Relaxed point defects in LuMg3 (P4/nmm)

Each is one defect in a periodic cell, named by the atoms that it adds and removes. Nearby atoms may have rearranged, and its site needn't be the most stable one. Unless it was free, the lattice is the bulk crystal's, which may come from another functional.

One interstitial H atom (HLu4Mg12), relaxed in r2SCAN with the lattice free:
17
Lattice="-3.5045 -3.5045 0 -3.5045 0.0001 15.7698 0 -0.0002 -31.5395" pbc="T T T"
H -4.378 -2.665 -15.711
Lu -6.141 -2.665 -14.56
Mg -4.378 -0.937 -12.376
Mg -6.148 -2.665 -10.585
Mg -4.378 -0.924 -8.745
Mg -6.141 -2.664 -6.906
Mg -4.378 -0.93 -5.067
Mg -6.155 -2.664 -3.276
Lu -4.378 -0.923 -1.092
Lu -6.12 -2.664 1.21
Mg -4.378 -0.887 3.394
Mg -6.112 -2.664 5.185
Mg -4.378 -0.901 7.025
Mg -6.119 -2.664 8.863
Mg -4.378 -0.894 10.703
Mg -6.105 -2.664 12.494
Lu -4.378 -0.902 14.678
